Relaxed structures from a DFT study of these cases:
- Si on In's site with added H near the interface of amorphous Al2O3 on amorphous In3GaZn2O8
- Si on In's site near the interface of amorphous Al2O3 on amorphous In3GaZn2O8

They can include metastable forms and reference structures, such as a clean host or a free molecule. Learned potentials proposed many of the starting structures, and made any amorphous part.

A periodic cell (Al52Ga10In29O158SiZn20, charge +1), relaxed in HSE06:
270
Lattice="11 0 0 0 11 0 0 0 26.1985" pbc="T T T"
O 7.522 9.478 0.227
O 0.318 10.065 0.195
In 8.248 3.541 0.371
O 5.53 7.182 0.617
In 2.572 3.758 0.651
Zn 6.931 0.239 0.809
Zn 3.587 0.358 0.768
O 9.231 5.177 1.042
Ga 5.723 5.295 1.047
In 9.372 9.11 1.04
O 5.973 3.207 1.137
In 3.462 7.476 1.096
O 1.306 7.719 1.138
O 3.851 5.228 1.428
In 0.086 6.023 1.392
Zn 0.046 2.444 1.601
O 9.174 2.282 1.71
O 3.246 9.691 1.747
O 3.272 2.051 1.936
Zn 1.308 9.72 1.945
O 1.035 3.992 2.288
O 5.838 0.168 2.428
O 9.424 7.518 2.372
O 8.813 10.535 2.532
O 0.846 0.818 2.571
Zn 8.445 5.754 2.722
In 5.33 2.164 2.779
O 6.506 5.662 2.762
O 3.882 7.276 3.162
Ga 10.283 0.126 3.447
Zn 4.046 5.169 3.434
Ga 2.311 1.566 3.501
Zn 8.827 2.737 3.526
O 0.514 6.511 3.605
O 0.188 9.465 3.614
In 4.196 9.462 3.592
O 7.12 1.998 3.983
O 9.388 4.508 4.05
Ga 10.155 7.756 4.074
In 7.202 10.734 4.125
O 4.687 3.52 4.208
O 6.072 8.973 4.219
O 3.494 0.371 4.307
In 0.589 4.448 4.323
Zn 2.259 7.105 4.272
In 6.339 6.918 4.525
O 10.011 1.5 4.596
O 1.716 2.581 4.938
O 2.593 5.268 4.854
O 8.46 7.144 4.941
O 2.801 8.737 5.2
Zn 1.056 9.54 5.391
O 8.758 10.197 5.542
In 6.254 2.928 5.65
O 6.787 5.039 5.783
O 10.738 8.12 5.88
Zn 4.309 0.535 6.046
O 6.324 0.544 6.029
In 8.897 4.998 6.071
O 4.959 6.932 6.103
In 3.037 3.893 6.258
O 0.045 4.881 6.314
In 9.12 1.05 6.43
Zn 1.065 1.637 6.602
O 4.459 2.41 6.652
In 8.758 8.403 6.723
O 8.052 2.955 6.78
O 0.999 10.689 6.9
In 3.735 8.231 7.043
Zn 0.276 6.611 7.079
Zn 5.693 5.622 7.302
O 10.466 2.102 7.559
O 9.243 6.47 7.638
O 4.307 10.241 7.564
O 2.065 2.834 7.836
O 1.657 7.791 7.91
O 7.093 8.776 7.864
In 6.425 10.768 7.998
O 4.104 4.725 8.121
Ga 0.82 9.485 8.25
O 8.39 0.459 8.403
In 4.029 2.591 8.727
In 8.04 2.535 8.855
O 10.108 9.192 8.925
O 6.049 1.812 8.98
In 0.317 3.136 9.139
O 6.478 5.816 9.078
O 4.245 7.878 9.1
Zn 8.503 5.657 9.247
O 9.326 3.955 9.631
In 6.447 7.901 9.64
In 3.921 9.994 9.706
O 1.794 9.708 9.821
O 3.433 0.995 9.92
Zn 2.154 7.63 9.941
In 4.534 5.473 10.112
In 9.398 0.046 10.194
O 6 9.941 10.209
O 10.945 1.356 10.284
O 1.728 3.981 10.431
Ga 10.02 8.056 10.431
O 8.373 7.208 10.515
Zn 1.639 0.576 10.57
O 4.524 3.427 10.718
O 0.426 6.945 10.691
O 8.046 1.649 10.921
Zn 5.935 1.901 10.947
O 3.162 6.64 11.334
O 5.603 6.731 11.53
Ga 2.898 3.018 11.603
O 9.826 9.53 11.601
O 3.663 9.138 11.847
In 1.281 5.455 11.967
O 2.149 1.463 12.245
In 9.087 2.863 12.201
Zn 5.631 10.271 12.212
Zn 7.673 6.459 12.251
Si 4.41 7.634 12.37
O 10.735 3.96 12.54
O 5.454 1.092 12.585
O 7.825 4.586 12.69
O 2.811 4.28 12.893
O 5.738 8.575 13.013
O 10.11 1.314 13.372
Ga 9.884 8.997 13.371
O 8.497 7.745 13.5
Ga 0.937 1.435 13.605
In 2.466 9.321 13.58
O 3.612 7.4 13.803
O 0.593 8.348 13.764
O 0.741 5.699 14.032
Ga 6.004 1.653 14.248
O 7.791 2.37 14.318
O 5.565 3.553 14.252
Al 7.242 4.109 14.271
Al 10.98 4.164 14.268
Zn 3.837 4.334 14.424
O 1.503 10.916 14.471
In 7.014 8.678 14.644
O 1.018 2.845 14.776
O 6.515 10.703 14.753
O 9.463 9.951 14.891
Al 0.666 7.085 15.018
In 9.216 1.072 15.285
O 9.589 4.368 15.344
O 7.259 5.537 15.395
O 3.099 9.265 15.596
Al 3.703 7.562 15.789
O 4.091 5.731 15.883
O 10.125 7.241 15.89
O 5.348 1.541 16.048
Al 8.937 5.9 16.014
O 5.641 7.646 15.952
O 1.975 6.846 16.122
Al 1.913 10.466 16.21
O 3.066 3.505 16.294
Al 9.744 8.969 16.365
Al 6.265 0.088 16.465
Al 5.774 5.834 16.454
Al 1.292 2.614 16.57
O 8.038 8.527 16.625
O 10.46 2.04 16.737
Al 2.418 5.174 16.696
O 2.122 1.088 16.827
O 7.963 0.392 16.884
O 0.35 9.673 16.875
Al 4.588 2.849 16.982
O 0.724 4.335 17.013
Al 9.823 3.639 17.27
O 5.742 4.181 17.283
O 5.52 9.806 17.396
Al 6.542 8.247 17.522
O 8.9 5.209 17.639
O 8.079 2.909 17.786
O 3.871 7.722 17.847
O 6.632 6.416 17.98
Al 7.286 4.447 18.148
O 2.635 10.217 18.142
Al 7.972 1.286 18.396
O 2.574 5.314 18.441
Al 4.114 9.364 18.353
O 4.208 2.029 18.469
Al 0.866 9.623 18.62
Al 2.567 1.1 18.682
O 1.471 2.576 18.703
Al 1.113 4.385 19.048
Al 2.722 6.965 18.953
O 6.483 0.639 19.128
O 10.258 3.524 19.115
O 1.345 8.016 19.142
O 10.162 9.122 19.208
O 6.82 8.545 19.267
O 9.366 0.922 19.401
O 0.07 5.788 19.425
O 0.841 0.221 19.482
Al 10.923 1.874 19.462
Al 7.221 6.816 19.719
O 7.493 4.763 19.889
Al 9.456 5.065 19.885
Al 10.673 7.465 19.885
Al 5.074 1.564 19.969
O 8.938 6.836 20.012
O 4.53 9.373 20.134
Al 9.484 10.362 20.239
Al 6.377 10.008 20.293
O 3.346 0.876 20.386
O 3.435 6.799 20.55
O 1.842 4.319 20.871
O 5.932 6.417 20.891
O 5.9 2.859 20.969
O 7.976 10.235 21.05
O 0.482 1.914 21.202
Al 6.125 4.659 21.332
Al 4.824 7.787 21.307
Al 0.975 0.205 21.403
O 5.573 0.393 21.362
O 2.079 9.833 21.528
Al 3.792 10.494 21.474
O 9.829 4.659 21.584
Al 2.93 5.509 21.63
O 0.141 7.465 21.599
O 10.437 10.413 21.69
O 6.157 8.832 21.959
Al 1.36 3.113 22.062
O 4.345 4.596 22.216
Al 6.496 1.709 22.305
Al 1.685 8.171 22.375
Al 0.083 5.78 22.48
O 3.607 8.285 22.581
Al 7.546 9.614 22.645
O 8.154 2.319 22.684
O 7.167 4.87 22.836
O 1.858 6.313 22.776
O 2.738 2.432 23.004
Al 8.819 4.136 22.953
O 0.604 4.053 23.303
O 3.968 10.939 23.274
O 0.994 0.429 23.403
O 8.969 8.933 23.446
Al 10.452 10.029 23.394
Al 4.119 3.413 23.515
O 7.003 0.109 23.552
O 5.561 2.399 23.688
O 9.777 5.91 23.715
O 0.726 8.821 23.846
Al 2.625 0.866 23.857
O 4.981 6.456 24.091
Al 8.532 1.536 24.25
Al 6.526 5.778 24.234
Al 4.104 7.915 24.212
Al 5.389 10.816 24.337
Al 9.216 7.404 24.38
O 9.815 0.341 24.537
O 9.328 3.382 24.59
O 7.522 7.142 24.821
O 5.337 9.114 24.809
Al 0.068 3.824 24.941
Al 0.509 0.598 25.34
O 3.987 3.395 25.301
O 2.778 8.043 25.348
O 2.325 0.603 25.533
O 7.442 1.806 25.641
Al 5.662 2.581 25.589
O 6.58 4.648 25.595
Al 0.979 8.41 25.608
O 5.166 0.767 25.827
O 0.431 2.313 25.846
O 10.226 7.773 25.772
Al 6.499 8.218 25.805
O 0.998 4.918 25.969

A periodic cell (Al52Ga10In29O158SiZn20, net moment 1 μB), relaxed in HSE06:
270
Lattice="11 0 0 0 11 0 0 0 26.1985" pbc="T T T"
O 7.529 9.482 0.213
O 0.326 10.065 0.184
In 8.234 3.548 0.382
O 5.522 7.186 0.601
In 2.574 3.754 0.653
Zn 6.962 0.246 0.82
Zn 3.597 0.356 0.773
O 9.234 5.186 1.023
Ga 5.72 5.3 1.043
In 9.373 9.104 1.045
O 5.974 3.204 1.127
In 3.454 7.478 1.095
O 1.298 7.716 1.129
O 3.85 5.231 1.418
In 0.095 6.009 1.407
Zn 0.041 2.437 1.605
O 9.168 2.287 1.707
O 3.245 9.686 1.741
O 3.268 2.051 1.927
Zn 1.308 9.724 1.947
O 1.029 3.993 2.278
O 5.841 0.173 2.411
O 9.418 7.516 2.376
O 8.811 10.544 2.512
O 0.842 0.812 2.565
O 6.51 5.664 2.747
Zn 8.448 5.752 2.716
In 5.33 2.163 2.776
O 3.866 7.272 3.156
Zn 4.051 5.179 3.435
Ga 10.276 0.116 3.453
Ga 2.308 1.563 3.499
Zn 8.826 2.736 3.532
O 0.511 6.505 3.598
O 0.182 9.459 3.609
In 4.188 9.451 3.599
O 7.12 1.997 3.977
O 9.39 4.511 4.041
Ga 10.152 7.748 4.081
In 7.194 10.731 4.129
O 4.693 3.527 4.192
O 6.077 8.96 4.188
O 3.497 0.37 4.294
In 0.59 4.441 4.326
Zn 2.252 7.104 4.286
In 6.349 6.913 4.537
O 10.017 1.502 4.59
O 2.59 5.266 4.846
O 1.716 2.582 4.932
O 8.469 7.138 4.953
O 2.797 8.74 5.199
Zn 1.051 9.539 5.394
O 8.768 10.191 5.527
In 6.251 2.93 5.645
O 6.785 5.042 5.78
O 10.747 8.107 5.882
Zn 4.296 0.538 6.045
O 6.311 0.532 6.013
In 8.898 4.996 6.072
O 4.954 6.933 6.106
In 3.036 3.909 6.271
O 0.047 4.876 6.315
In 9.134 1.043 6.43
Zn 1.066 1.64 6.6
O 4.456 2.416 6.643
In 8.772 8.403 6.741
O 8.055 2.954 6.772
O 0.971 10.692 6.899
Zn 0.28 6.601 7.097
In 3.728 8.229 7.055
Zn 5.693 5.623 7.307
O 10.467 2.115 7.566
O 4.291 10.247 7.567
O 9.25 6.453 7.657
O 2.068 2.832 7.833
O 1.657 7.791 7.917
O 7.089 8.774 7.861
In 6.418 10.767 7.991
O 4.105 4.725 8.129
Ga 0.814 9.482 8.252
O 8.389 0.458 8.392
In 4.033 2.588 8.726
In 8.021 2.532 8.844
O 10.098 9.179 8.922
O 6.033 1.788 8.977
In 0.332 3.14 9.138
O 6.477 5.818 9.087
O 4.237 7.886 9.12
Zn 8.498 5.641 9.262
In 6.447 7.907 9.646
O 9.313 3.926 9.721
In 3.911 10.017 9.711
O 1.779 9.719 9.826
O 3.394 1.015 9.931
Zn 2.169 7.636 9.947
In 4.543 5.466 10.126
In 9.372 0.035 10.2
O 5.993 9.943 10.22
O 10.9 1.387 10.325
O 1.751 3.974 10.431
Ga 10.028 8.044 10.432
O 8.379 7.199 10.527
Zn 1.597 0.578 10.574
O 4.545 3.42 10.725
O 0.446 6.946 10.703
O 8.021 1.641 10.921
Zn 5.954 1.918 10.965
O 3.175 6.642 11.356
Ga 2.911 2.988 11.593
O 5.61 6.714 11.565
O 9.844 9.517 11.609
O 3.653 9.135 11.857
In 9.166 2.933 12.027
In 1.318 5.46 11.976
Zn 5.626 10.28 12.206
O 2.139 1.447 12.253
Zn 7.665 6.443 12.253
Si 4.41 7.631 12.381
O 10.771 4.008 12.533
O 5.434 1.099 12.6
O 7.86 4.566 12.693
O 2.825 4.253 12.887
O 5.73 8.585 13.016
O 10.094 1.384 13.357
Ga 9.886 8.976 13.371
O 8.498 7.725 13.516
Ga 0.919 1.438 13.601
In 2.456 9.332 13.576
O 3.613 7.403 13.82
O 0.596 8.337 13.781
O 0.79 5.684 14.07
Ga 5.995 1.661 14.256
O 5.571 3.567 14.25
Al 7.265 4.087 14.27
Al 10.986 4.165 14.265
O 7.758 2.36 14.41
Zn 3.846 4.341 14.412
O 1.475 10.915 14.477
In 7.011 8.677 14.636
O 1.019 2.844 14.779
O 6.514 10.695 14.758
O 9.467 9.955 14.88
Al 0.678 7.081 15.035
In 9.209 1.083 15.266
O 9.601 4.373 15.351
O 7.266 5.527 15.396
O 3.092 9.272 15.598
Al 3.703 7.565 15.782
O 4.089 5.73 15.883
O 10.13 7.241 15.898
Al 8.939 5.902 16.013
O 5.642 7.642 15.951
O 5.332 1.53 16.055
O 1.98 6.857 16.152
Al 1.901 10.469 16.207
O 3.065 3.502 16.301
Al 5.777 5.827 16.443
Al 9.742 8.974 16.354
Al 6.27 0.086 16.462
Al 1.292 2.613 16.566
O 8.04 8.523 16.623
O 10.461 2.038 16.739
Al 2.423 5.173 16.696
O 2.119 1.086 16.833
O 7.968 0.382 16.888
O 0.345 9.676 16.881
Al 4.585 2.846 16.983
O 0.728 4.333 17.024
Al 9.823 3.637 17.264
O 5.739 4.178 17.284
O 5.522 9.805 17.398
Al 6.541 8.244 17.516
O 8.902 5.208 17.641
O 8.079 2.908 17.789
O 3.88 7.723 17.852
O 6.633 6.412 17.975
Al 7.285 4.446 18.142
O 2.634 10.217 18.151
Al 7.974 1.282 18.392
O 2.58 5.311 18.444
Al 4.115 9.366 18.351
O 4.207 2.03 18.475
Al 0.866 9.623 18.622
Al 2.567 1.1 18.685
O 1.473 2.574 18.712
Al 2.723 6.966 18.947
Al 1.113 4.385 19.04
O 6.484 0.638 19.129
O 10.258 3.524 19.113
O 1.345 8.015 19.141
O 10.165 9.123 19.217
O 6.819 8.541 19.263
O 9.365 0.924 19.404
O 0.071 5.789 19.421
O 0.838 0.222 19.486
Al 10.922 1.876 19.461
Al 7.22 6.813 19.713
O 7.492 4.761 19.886
Al 9.456 5.064 19.876
Al 10.673 7.464 19.882
Al 5.076 1.561 19.971
O 8.937 6.835 20.008
O 4.53 9.373 20.133
Al 9.486 10.366 20.241
Al 6.377 10.006 20.288
O 3.344 0.876 20.391
O 3.433 6.802 20.548
O 1.837 4.322 20.871
O 5.93 6.414 20.884
O 5.905 2.855 20.971
O 7.976 10.234 21.047
O 0.479 1.917 21.204
Al 6.126 4.656 21.327
Al 4.824 7.786 21.304
Al 0.976 0.208 21.407
O 5.572 0.389 21.359
O 2.076 9.831 21.523
Al 3.79 10.49 21.474
O 9.829 4.661 21.577
Al 2.929 5.51 21.625
O 0.14 7.464 21.596
O 10.435 10.419 21.693
O 6.159 8.827 21.953
Al 1.358 3.116 22.062
O 4.344 4.593 22.206
Al 6.501 1.7 22.309
Al 1.683 8.172 22.372
Al 0.082 5.78 22.476
O 3.608 8.291 22.576
Al 7.542 9.617 22.642
O 8.158 2.323 22.683
O 7.166 4.874 22.831
O 1.858 6.315 22.773
O 2.738 2.439 23.001
Al 8.821 4.148 22.951
O 0.599 4.056 23.302
O 3.967 10.941 23.271
O 1.002 0.432 23.399
O 8.967 8.937 23.44
Al 10.449 10.031 23.396
O 6.993 0.108 23.54
Al 4.122 3.416 23.512
O 5.563 2.401 23.682
O 9.768 5.914 23.705
O 0.725 8.823 23.839
Al 2.629 0.874 23.858
O 4.976 6.455 24.067
Al 6.522 5.782 24.229
Al 4.102 7.915 24.209
Al 8.555 1.565 24.255
Al 5.388 10.816 24.337
Al 9.21 7.408 24.376
O 9.82 0.348 24.531
O 9.329 3.387 24.586
O 7.515 7.149 24.81
O 5.336 9.114 24.801
Al 0.069 3.825 24.945
Al 0.516 0.598 25.342
O 3.988 3.396 25.294
O 2.774 8.042 25.34
O 2.331 0.612 25.532
O 7.447 1.809 25.634
Al 5.66 2.575 25.585
O 6.577 4.656 25.589
Al 0.975 8.41 25.606
O 5.167 0.768 25.819
O 0.425 2.311 25.843
O 10.22 7.783 25.761
Al 6.498 8.225 25.804
O 1.004 4.918 25.962

A periodic cell (Al52Ga10In30O158Zn20), relaxed in r2SCAN:
270
Lattice="11 0 0 0 11 0 0 0 26.1985" pbc="T T T"
O 7.527 9.489 0.235
O 0.324 10.082 0.198
In 8.227 3.532 0.39
O 5.525 7.169 0.629
In 2.538 3.74 0.653
Zn 3.597 0.348 0.775
Zn 6.953 0.263 0.813
O 9.219 5.187 1.005
Ga 5.707 5.273 1.051
In 3.446 7.458 1.098
In 9.387 9.126 1.061
O 5.955 3.198 1.156
O 1.299 7.747 1.15
O 3.833 5.218 1.428
In 0.078 6.04 1.406
Zn 0.025 2.396 1.633
O 9.152 2.244 1.703
O 3.257 9.684 1.73
O 3.273 2.037 1.925
Zn 1.321 9.735 1.953
O 1.021 3.952 2.27
O 5.849 0.136 2.413
O 9.428 7.5 2.375
O 8.832 10.545 2.539
O 0.845 0.777 2.585
O 6.519 5.631 2.745
Zn 8.452 5.731 2.711
In 5.308 2.134 2.805
O 3.9 7.267 3.159
Zn 4.079 5.193 3.437
Ga 10.287 0.076 3.53
Ga 2.323 1.534 3.486
Zn 8.833 2.736 3.52
O 0.55 6.496 3.587
O 0.215 9.428 3.613
In 4.245 9.451 3.567
O 7.132 1.984 3.963
O 9.415 4.502 4.014
Ga 10.183 7.727 4.079
In 7.238 10.71 4.12
O 4.685 3.537 4.226
O 6.126 8.939 4.191
O 3.583 0.394 4.264
In 0.623 4.42 4.307
Zn 2.287 7.111 4.3
In 6.392 6.897 4.523
O 10.04 1.532 4.59
O 2.607 5.267 4.831
O 1.747 2.558 4.91
O 8.521 7.116 4.958
O 2.863 8.756 5.185
Zn 1.105 9.511 5.385
O 8.893 10.164 5.461
In 6.288 2.904 5.652
O 6.837 5.017 5.694
O 10.823 8.069 5.869
Zn 4.345 0.476 6.039
O 6.393 0.477 6.011
In 8.943 4.991 6.062
O 4.941 6.884 6.052
In 3.117 3.86 6.202
O 0.095 4.827 6.298
In 9.15 1.016 6.422
Zn 1.094 1.615 6.553
O 4.505 2.337 6.619
O 8.09 2.95 6.773
In 8.876 8.386 6.764
O 1.015 10.677 6.874
Zn 0.369 6.55 7.064
In 3.819 8.245 7.061
Zn 5.743 5.595 7.218
O 10.504 2.085 7.535
O 9.37 6.417 7.647
O 4.288 10.262 7.581
O 2.112 2.782 7.769
O 1.732 7.767 7.848
O 7.113 8.66 7.761
O 4.176 4.659 8.043
In 6.444 10.673 7.999
Ga 0.902 9.472 8.238
O 8.428 0.404 8.357
In 4.043 2.522 8.701
In 8.024 2.49 8.835
O 6.054 1.732 8.937
O 6.63 5.709 8.903
O 10.165 9.137 8.854
In 0.397 3.021 9.133
O 4.313 7.892 9.134
Zn 8.599 5.581 9.23
In 6.548 7.852 9.64
O 9.363 3.846 9.721
Zn 2.25 7.504 9.804
O 1.856 9.644 9.818
In 4.013 10.014 9.854
O 3.396 1.024 10.003
In 4.731 5.321 10.033
O 6.121 9.951 10.053
In 9.354 10.962 10.192
O 10.926 1.274 10.309
O 1.838 3.774 10.406
O 8.506 7.155 10.447
Ga 10.139 7.994 10.376
Zn 1.61 0.451 10.64
O 0.521 6.861 10.605
O 4.642 3.32 10.687
O 8.026 1.57 10.89
Zn 5.982 1.739 10.927
O 3.165 6.369 11.096
O 5.96 6.483 11.312
Ga 3.031 2.821 11.582
O 9.898 9.459 11.565
In 9.183 2.929 11.941
In 1.413 5.336 11.88
O 3.733 9.544 12.005
Zn 7.802 6.416 12.19
O 2.131 1.353 12.3
O 10.831 3.985 12.439
In 4.502 7.502 12.37
O 7.943 4.528 12.633
O 5.352 1.254 12.662
O 6.221 8.622 12.805
Zn 5.527 10.375 12.792
O 2.914 4.133 12.864
O 10.03 1.377 13.3
Ga 9.911 8.928 13.338
Ga 0.853 1.463 13.583
O 8.684 7.545 13.557
In 2.454 9.474 13.65
O 0.622 8.389 13.767
O 0.876 5.678 14.031
O 3.358 7.543 14.035
Ga 5.919 1.994 14.235
Al 10.943 4.226 14.171
O 5.674 3.847 14.276
Al 7.495 4.206 14.309
Zn 3.861 4.476 14.399
O 7.729 2.404 14.452
In 7.146 8.593 14.634
O 1.336 10.98 14.566
O 0.933 2.89 14.738
O 6.372 10.575 14.699
O 9.39 9.915 14.845
Al 0.747 7.1 14.976
O 9.444 4.485 15.085
In 9.157 1.069 15.229
O 7.261 5.691 15.378
O 3.068 9.415 15.734
O 4.043 5.791 15.91
O 10.204 7.268 15.89
Al 3.631 7.662 15.871
O 5.248 1.6 15.972
Al 8.954 5.991 15.959
O 5.613 7.711 15.96
O 1.914 6.908 16.248
Al 6.152 0.104 16.344
O 3.003 3.549 16.287
Al 9.763 8.97 16.346
Al 1.822 10.553 16.269
Al 5.756 5.885 16.41
Al 1.222 2.663 16.502
O 10.388 2.08 16.698
Al 2.37 5.214 16.703
O 8.071 8.486 16.658
O 7.845 0.411 16.826
O 2.055 1.168 16.887
O 0.284 9.754 16.941
Al 4.531 2.902 16.974
O 0.641 4.342 17.032
O 5.715 4.217 17.25
Al 9.768 3.62 17.366
O 5.487 9.872 17.414
Al 6.519 8.299 17.512
O 8.878 5.205 17.553
O 8.028 2.922 17.813
O 3.841 7.78 17.877
O 6.602 6.443 17.982
Al 7.253 4.492 18.122
O 2.578 10.293 18.234
Al 7.907 1.274 18.361
Al 4.069 9.435 18.355
O 4.184 2.073 18.47
O 2.536 5.329 18.458
Al 2.527 1.17 18.723
Al 0.822 9.663 18.682
O 1.416 2.612 18.814
Al 2.683 6.994 18.952
Al 1.085 4.408 19.084
O 6.448 0.659 19.168
O 10.183 3.535 19.171
O 1.307 8.041 19.169
O 6.799 8.588 19.265
O 10.128 9.138 19.27
O 9.308 0.935 19.388
O 0.023 5.799 19.446
Al 10.867 1.897 19.54
O 0.765 0.249 19.567
Al 7.189 6.856 19.706
O 7.476 4.786 19.879
Al 9.413 5.081 19.944
Al 10.639 7.483 19.911
Al 5.05 1.601 19.977
O 8.901 6.855 20.042
O 4.503 9.413 20.148
Al 6.35 10.05 20.293
Al 9.452 10.396 20.269
O 3.322 0.936 20.417
O 3.398 6.829 20.555
O 1.804 4.357 20.908
O 5.901 6.445 20.881
O 5.884 2.89 20.971
O 7.942 10.259 21.076
O 0.407 1.946 21.283
Al 6.106 4.689 21.321
Al 4.792 7.819 21.3
O 5.541 0.421 21.391
Al 0.924 0.233 21.473
Al 3.762 10.534 21.488
O 9.811 4.671 21.626
Al 2.91 5.542 21.647
O 0.118 7.473 21.627
O 2.048 9.866 21.551
O 10.383 10.44 21.745
O 6.128 8.839 21.981
Al 1.34 3.137 22.095
O 4.328 4.62 22.21
Al 6.471 1.734 22.305
Al 1.667 8.194 22.392
Al 0.075 5.792 22.524
O 3.588 8.304 22.591
O 8.136 2.32 22.688
Al 7.519 9.613 22.661
O 7.149 4.886 22.832
O 1.85 6.341 22.812
O 2.732 2.45 23.009
Al 8.789 4.125 22.973
O 0.603 4.08 23.342
O 3.95 10.946 23.3
O 0.988 0.456 23.44
Al 10.406 10.018 23.436
Al 4.106 3.443 23.52
O 8.934 8.921 23.475
O 6.997 0.114 23.579
O 5.551 2.428 23.69
O 9.771 5.91 23.763
Al 2.624 0.897 23.889
O 0.708 8.839 23.861
O 4.949 6.443 24.099
Al 6.501 5.775 24.242
Al 4.092 7.916 24.217
Al 8.497 1.513 24.254
Al 9.19 7.397 24.419
Al 5.377 10.811 24.356
O 9.794 0.339 24.568
O 9.305 3.379 24.6
O 5.331 9.107 24.826
O 7.499 7.127 24.852
Al 0.033 3.862 24.972
O 3.965 3.405 25.304
O 2.765 8.053 25.347
Al 0.5 0.623 25.355
O 2.319 0.643 25.565
Al 5.643 2.598 25.596
O 6.546 4.613 25.579
Al 0.974 8.423 25.62
O 7.422 1.8 25.653
O 5.151 0.78 25.828
O 10.22 7.782 25.79
Al 6.494 8.223 25.838
O 0.419 2.342 25.867
O 0.988 4.964 25.973
